Relaxed point defects in AgMgGaSe3 (Cm)

Each is one defect in a periodic cell, named by the atoms that it adds and removes. Nearby atoms may have rearranged, and its site needn't be the most stable one. Unless it was free, the lattice is the bulk crystal's, which may come from another functional.

As in place of one Se atom (Ag8AsGa8Mg8Se23, charge +1), relaxed in r2SCAN+rVV10:
48
Lattice="2.5605 8.102 -5.4403 2.5605 -8.102 -5.4403 -11.1391 0 -5.333" pbc="T T T"
Ag -6.025 -0.046 -16.114
Se -4.888 -0.021 -13.748
As -0.972 0.567 -12.576
Ga -5.576 -2.078 -12.502
Ga -5.589 2.024 -12.53
Ag -1.672 -1.377 -10.891
Ag -8.543 -0.008 -10.762
Ag -8.605 -4.082 -10.705
Ag -8.585 4.068 -10.738
Se -4.287 -2.096 -10.452
Se 2.487 0.012 -10.501
Se -4.419 6.023 -10.475
Ag -1.945 1.388 -10.362
Se -4.472 2.019 -10.392
Mg -4.891 -4.183 -9.083
Mg -4.95 -0.084 -9.055
Mg 1.9 2.028 -9.08
Mg 1.858 -2.002 -9.046
Mg -4.913 4.056 -8.935
Se -7.386 -4.094 -8.375
Se -0.71 -2.068 -8.434
Se -7.43 -0.046 -8.399
Se -7.431 4.062 -8.399
Se -0.532 6.114 -8.405
Se -0.594 2.052 -8.274
Ga -1.177 -4.241 -7.252
Ga -1.143 -7.983 -7.198
Ga -8.108 2.02 -7.174
Ga -8.134 -2.061 -7.149
Ga -1.276 -0.041 -7.078
Ga -1.297 4.143 -7.084
Se -3.532 -4.937 -6.94
Se 3.225 -2.069 -6.906
Se -3.629 0.019 -6.875
Se 3.217 2.043 -6.925
Se -10.418 1.983 -6.768
Se -3.627 4.441 -6.762
Ag -4.204 2.208 -5.468
Se -6.835 2.001 -5.169
Se -0.099 -4.092 -5.125
Ag -4.462 -1.612 -5.102
Se -0.012 -0.053 -5.073
Se -0.041 4.129 -5.059
Mg -7.613 0.04 -3.795
Mg -0.592 -2.063 -3.666
Mg -0.385 2.034 -3.685
Se -2.897 2.009 -3.146
Se 0.68 -2.028 -1.495

As in place of one Se atom (Ag16AsGa16Mg16Se47, charge -1), relaxed in r2SCAN+rVV10:
96
Lattice="5.1209 8.102 -10.8806 -5.1209 8.102 10.8806 11.1391 8.102 5.333" pbc="T T T"
Ga 5.584 9.981 -7.25
Se 10.085 12.134 -6.965
Se 3.241 6.029 -6.88
Se 3.239 10.172 -6.884
Ag 2.54 4.017 -5.36
Ag 2.575 8.102 -5.428
Ag 9.346 10.104 -5.432
Ag 2.543 12.184 -5.357
Ag 9.392 14.165 -5.435
Se 6.734 10.133 -5.105
Mg 6.237 8.098 -3.7
Mg 6.221 12.145 -3.691
Mg 13.106 14.187 -3.709
Se 10.575 14.173 -3.078
Se 3.713 8.095 -3.028
Se 3.715 12.148 -3.006
Ga 3.013 6.077 -1.756
Ga 3.016 10.113 -1.756
Ga 9.864 12.148 -1.815
Ga 9.872 16.197 -1.81
Ga 3.008 14.17 -1.741
Se 7.528 8.099 -1.517
Se 7.534 12.152 -1.526
Se 7.538 16.2 -1.531
Ag 6.834 6.071 0.01
Ag 6.835 10.129 0.01
Ag 6.856 14.179 0.01
Ag 6.857 18.225 0.009
Ag 0.006 4.022 0.078
Ag 0.002 8.094 0.064
Ag 0.004 12.156 0.09
Ag 0.017 16.171 0.127
Se 4.205 6.068 0.326
Se 4.206 10.129 0.327
Se 11.047 12.144 0.269
Se 4.233 14.165 0.316
Se 11.068 16.199 0.268
Mg 3.653 8.099 1.744
Mg 10.505 10.121 1.699
Mg 10.519 14.174 1.697
Mg 10.519 18.224 1.697
Mg 3.632 4.037 1.755
Mg 3.631 12.16 1.756
Mg 3.668 16.202 1.757
As 1.198 16.199 2.339
Se 1.147 4.032 2.446
Se 1.158 8.098 2.43
Se 7.995 10.12 2.376
Se 8.015 14.173 2.379
Se 8.016 18.226 2.379
Se 1.148 12.163 2.453
Ga 7.283 8.097 3.649
Ga 7.298 12.148 3.644
Ga 0.467 14.318 3.636
Ga 7.298 20.251 3.644
Ga 0.467 6.049 3.667
Ga 0.464 10.145 3.669
Ga 7.316 16.2 3.654
Se 11.81 22.27 3.843
Se 4.947 8.098 3.913
Se 11.808 10.101 3.852
Se 4.964 12.163 3.916
Se 11.818 14.161 3.865
Se 4.995 16.199 3.923
Se 11.82 18.229 3.864
Ag 4.268 10.134 5.445
Ag 4.227 14.192 5.449
Ag -2.572 8.098 5.509
Se 8.493 8.097 5.702
Se 8.501 12.141 5.716
Se 8.517 16.199 5.728
Se 8.5 20.257 5.718
Se 1.641 6.074 5.766
Se 1.638 10.12 5.768
Se 1.614 14.161 5.781
Mg 7.957 14.167 7.144
Mg 7.956 18.23 7.145
Mg 1.096 8.096 7.19
Mg 7.983 10.109 7.168
Mg 1.094 12.15 7.193
Se 5.452 10.118 7.8
Se 5.443 14.174 7.801
Se 5.443 18.223 7.801
Se -1.408 8.095 7.87
Se -1.412 12.143 7.874
Ga -2.117 10.121 9.142
Ga 4.742 12.145 9.061
Ga 4.737 16.199 9.067
Se 9.268 14.186 9.299
Se 9.266 18.215 9.301
Se 2.412 12.148 9.354
Se 5.926 12.15 11.144
Se 5.934 16.2 11.145
Se -0.886 10.134 11.196
Mg 5.382 14.174 12.572
Se 2.874 14.176 13.256

As in place of one Se atom (Ag16AsGa16Mg16Se47, atomic moments summing to 0.6 μB), relaxed in r2SCAN+rVV10:
96
Lattice="5.1209 8.102 -10.8806 -5.1209 8.102 10.8806 11.1391 8.102 5.333" pbc="T T T"
Ga 5.602 10.049 -7.236
Se 10.088 12.141 -6.981
Se 3.256 6.032 -6.913
Se 3.253 10.163 -6.914
Ag 2.545 4.024 -5.398
Ag 2.576 8.097 -5.442
Ag 9.384 10.112 -5.446
Ag 2.547 12.173 -5.402
Ag 9.4 14.168 -5.45
Se 6.767 10.133 -5.121
Mg 6.237 8.1 -3.709
Mg 6.225 12.15 -3.708
Mg 13.096 14.172 -3.737
Se 10.577 14.178 -3.095
Se 3.716 8.099 -3.05
Se 3.714 12.144 -3.041
Ga 3.017 6.085 -1.773
Ga 3.017 10.114 -1.774
Ga 9.871 12.153 -1.834
Ga 3.025 14.167 -1.781
Ga 9.882 16.201 -1.826
Se 7.534 8.101 -1.533
Se 7.538 12.15 -1.545
Se 7.546 16.203 -1.542
Ag 6.842 6.074 -0.002
Ag -0.018 8.101 0.048
Ag 6.844 10.13 -0.004
Ag 6.868 14.176 -0.014
Ag 6.867 18.231 -0.014
Ag 0.001 4.055 0.063
Ag 0.001 12.151 0.062
Ag 0.038 16.214 0.068
Se 4.214 6.075 0.306
Se 4.216 10.122 0.304
Se 11.056 12.154 0.251
Se 4.241 14.145 0.283
Se 11.079 16.202 0.25
Mg 3.646 4.054 1.738
Mg 3.675 8.099 1.739
Mg 10.508 10.128 1.677
Mg 3.647 12.143 1.737
Mg 10.519 14.183 1.682
Mg 3.68 16.2 1.655
Mg 10.519 18.223 1.682
Se 1.152 4.05 2.426
Se 1.165 8.097 2.403
Se 8.006 10.124 2.362
Se 1.153 12.146 2.426
Se 8.009 14.177 2.355
As 1.141 16.199 2.355
Se 8.008 18.228 2.354
Ga 7.312 8.1 3.633
Ga 7.3 12.152 3.621
Ga 0.483 14.249 3.645
Ga 7.281 16.202 3.604
Ga 7.299 20.252 3.621
Ga 0.477 6.067 3.661
Ga 0.478 10.128 3.66
Se 11.827 10.137 3.839
Se 11.823 14.177 3.847
Se 11.822 18.229 3.848
Se 11.828 22.277 3.847
Se 4.978 8.101 3.914
Se 4.968 12.161 3.898
Se 4.941 16.203 3.872
Ag 4.278 10.137 5.432
Ag 4.269 14.19 5.434
Ag -2.567 8.1 5.476
Se 8.533 8.101 5.709
Se 8.504 12.149 5.695
Se 8.486 16.203 5.683
Se 8.504 20.255 5.695
Se 1.651 6.077 5.752
Se 1.651 10.122 5.752
Se 1.649 14.169 5.76
Mg 7.972 10.131 7.143
Mg 7.955 14.177 7.116
Mg 7.954 18.228 7.116
Mg 1.109 8.1 7.177
Mg 1.107 12.152 7.174
Se -1.401 8.099 7.84
Se 5.455 10.124 7.787
Se -1.404 12.157 7.841
Se 5.45 14.179 7.79
Se 5.449 18.225 7.79
Ga 4.75 12.15 9.05
Ga -2.096 10.133 9.099
Ga 4.743 16.202 9.055
Se 2.418 12.155 9.338
Se 9.271 14.189 9.282
Se 9.271 18.216 9.283
Se 5.937 12.151 11.134
Se 5.943 16.202 11.135
Se -0.882 10.154 11.164
Mg 5.389 14.176 12.563
Se 2.885 14.178 13.242
